Relaxed crystal structures

Tl2Se2S (P21/c), relaxed in r2SCAN+rVV10:
{"group": "P2_1/c", "cell": {"a": 7.195, "b": 11.443, "c": 7.215, "beta": 103.41}, "sites": [["Tl", "4e", 0.6822, 0.8139, 0.5719], ["Tl", "4e", 0.066, 0.9096, 0.289], ["S", "4e", 0.908, 0.8219, 0.901], ["Se", "4e", 0.4053, 0.6543, 0.5788], ["Se", "4e", 0.6124, 0.9702, 0.2882]]}

Tl2CaSe2 (Ibam), relaxed in r2SCAN+rVV10:
{"group": "Ibam", "cell": {"a": 6.769, "b": 13.248, "c": 7.016}, "sites": [["Tl", "8j", 0.1608, 0.3499, 0], ["Ca", "4a", 0, 0, 0.25], ["Se", "8j", 0.219, 0.1271, 0]]}

Li2SrSe2 (P-3m1), relaxed in r2SCAN+rVV10:
{"group": "P-3m1", "cell": {"a": 4.307, "c": 7.123}, "sites": [["Li", "2d", "1/3", "2/3", 0.38], ["Sr", "1a", 0, 0, 0], ["Se", "2d", "1/3", "2/3", 0.7405]]}
